Relaxed surfaces of Cd2SnGeN4 (Pmn21)

Miller indices refer to the conventional cell with roughly a = 6.7 Å, b = 6.1 Å, c = 5.5 Å. A slab's termination, or an adsorbate's site, needn't be the most stable one. Unless it was free, the lattice is the bulk crystal's, which may come from another functional.

A (010) slab with O added as an adsorbate (8 Cd, 4 Ge, 16 N, 1 O and 4 Sn atoms), relaxed in r2SCAN+rVV10 with the first 20 atoms held:
33
Lattice="5.5857 0 0 0 6.5804 0 0 0 24.7235" pbc="T T F"
N 3.327 1.739 6.057
N 3.327 4.841 6.057
Cd 5.475 1.663 6.172
Cd 5.475 4.917 6.172
Ge 2.854 3.29 6.977
Sn 2.841 0 7.059
N 0.998 3.29 7.136
N 0.794 0 7.326
N 3.592 3.29 8.722
N 3.781 0 8.916
Ge 0.033 0 9.041
Sn 0.049 3.29 8.978
N 0.596 1.541 9.961
N 0.596 5.04 9.961
Cd 2.86 1.657 10.083
Cd 2.86 4.924 10.083
Cd 0.067 1.634 12.14
Cd 0.067 4.947 12.14
N 3.388 1.75 12.263
N 3.388 4.831 12.263
Ge 2.841 3.284 13.193
Sn 2.858 0.007 13.266
N 0.997 3.287 13.296
N 0.815 0.02 13.517
N 3.582 3.239 14.901
Sn 0.046 3.304 15.131
N 3.795 6.538 15.086
Ge 0.055 6.497 15.218
Cd 2.716 4.91 16.082
N 0.504 1.532 16.181
N 0.561 4.997 16.164
Cd 2.961 1.602 16.377
O 5.116 1.686 17.231

A (010) slab with O added as an adsorbate (8 Cd, 4 Ge, 16 N, 1 O and 4 Sn atoms, net moment 2 μB), relaxed in r2SCAN+rVV10 with the first 20 atoms held:
33
Lattice="5.5857 0 0 0 6.5804 0 0 0 24.7235" pbc="T T F"
N 3.327 1.739 6.057
N 3.327 4.841 6.057
Cd 5.475 1.663 6.172
Cd 5.475 4.917 6.172
Ge 2.854 3.29 6.977
Sn 2.841 0 7.059
N 0.998 3.29 7.136
N 0.794 0 7.326
N 3.592 3.29 8.722
N 3.781 0 8.916
Ge 0.033 0 9.041
Sn 0.049 3.29 8.978
N 0.596 1.541 9.961
N 0.596 5.04 9.961
Cd 2.86 1.657 10.083
Cd 2.86 4.924 10.083
Cd 0.067 1.634 12.14
Cd 0.067 4.947 12.14
N 3.388 1.75 12.263
N 3.388 4.831 12.263
Ge 2.788 3.29 13.157
Sn 2.956 0 13.333
N 0.943 3.29 13.368
N 0.893 0 13.48
N 3.618 3.293 14.742
Ge 0.203 0.001 15.19
N 3.94 0.002 15.19
Sn 0 3.291 15.351
N 0.924 1.519 15.988
N 0.923 5.064 15.988
Cd 3.075 1.77 16.346
Cd 3.077 4.816 16.347
O 4.454 3.291 17.176

A (010) slab with O added as an adsorbate (8 Cd, 4 Ge, 16 N, 1 O and 4 Sn atoms), relaxed in r2SCAN+rVV10 with the first 20 atoms held:
33
Lattice="5.5857 0 0 0 6.5804 0 0 0 24.7235" pbc="T T F"
N 3.327 1.739 6.057
N 3.327 4.841 6.057
Cd 5.475 1.663 6.172
Cd 5.475 4.917 6.172
Ge 2.854 3.29 6.977
Sn 2.841 0 7.059
N 0.998 3.29 7.136
N 0.794 0 7.326
N 3.592 3.29 8.722
N 3.781 0 8.916
Ge 0.033 0 9.041
Sn 0.049 3.29 8.978
N 0.596 1.541 9.961
N 0.596 5.04 9.961
Cd 2.86 1.657 10.083
Cd 2.86 4.924 10.083
Cd 0.067 1.634 12.14
Cd 0.067 4.947 12.14
N 3.388 1.75 12.263
N 3.388 4.831 12.263
Ge 2.811 3.29 13.18
Sn 2.846 0 13.258
N 0.976 3.29 13.284
N 0.83 0 13.491
N 3.564 3.289 14.895
N 3.964 6.578 14.997
Sn 0.016 3.29 15.125
Ge 0.194 6.58 15.253
N 0.519 1.584 16.154
N 0.519 4.995 16.154
Cd 2.616 1.86 16.275
Cd 2.617 4.719 16.275
O 3.56 -0.001 16.422

A (010) slab with S added as an adsorbate (8 Cd, 4 Ge, 16 N, 1 S and 4 Sn atoms), relaxed in r2SCAN+rVV10 with the first 20 atoms held:
33
Lattice="5.5857 0 0 0 6.5804 0 0 0 24.7235" pbc="T T F"
N 3.327 1.739 6.057
N 3.327 4.841 6.057
Cd 5.475 1.663 6.172
Cd 5.475 4.917 6.172
Ge 2.854 3.29 6.977
Sn 2.841 0 7.059
N 0.998 3.29 7.136
N 0.794 0 7.326
N 3.592 3.29 8.722
N 3.781 0 8.916
Ge 0.033 0 9.041
Sn 0.049 3.29 8.978
N 0.596 1.541 9.961
N 0.596 5.04 9.961
Cd 2.86 1.657 10.083
Cd 2.86 4.924 10.083
Cd 0.067 1.634 12.14
Cd 0.067 4.947 12.14
N 3.388 1.75 12.263
N 3.388 4.831 12.263
Ge 2.844 3.283 13.196
Sn 2.867 0.009 13.27
N 0.997 3.284 13.307
N 0.821 0.023 13.511
N 3.585 3.229 14.899
Sn 0.043 3.316 15.136
N 3.807 6.553 15.087
Ge 0.064 6.497 15.209
Cd 2.753 4.908 16.1
N 0.587 1.525 16.161
N 0.593 5.007 16.154
Cd 2.915 1.604 16.414
S 5.139 1.705 17.654

A (010) slab (8 Cd, 4 Ge, 16 N and 4 Sn atoms), relaxed in r2SCAN+rVV10 with the first 20 atoms held:
32
Lattice="5.5857 0 0 0 6.5804 0 0 0 24.7235" pbc="T T F"
N 3.327 1.739 6.057
N 3.327 4.841 6.057
Cd 5.475 1.663 6.172
Cd 5.475 4.917 6.172
Ge 2.854 3.29 6.977
Sn 2.841 0 7.059
N 0.998 3.29 7.136
N 0.794 0 7.326
N 3.592 3.29 8.722
N 3.781 0 8.916
Ge 0.033 0 9.041
Sn 0.049 3.29 8.978
N 0.596 1.541 9.961
N 0.596 5.04 9.961
Cd 2.86 1.657 10.083
Cd 2.86 4.924 10.083
Cd 0.067 1.634 12.14
Cd 0.067 4.947 12.14
N 3.388 1.75 12.263
N 3.388 4.831 12.263
Sn 2.842 0 13.244
Ge 2.827 3.29 13.181
N 0.989 3.29 13.307
N 0.8 0 13.501
N 3.589 3.292 14.895
N 3.792 0.001 15.086
Ge 0.062 0 15.246
Sn 0.049 3.291 15.165
Cd 2.684 1.627 16.047
Cd 2.685 4.954 16.048
N 0.537 1.551 16.165
N 0.537 5.03 16.165
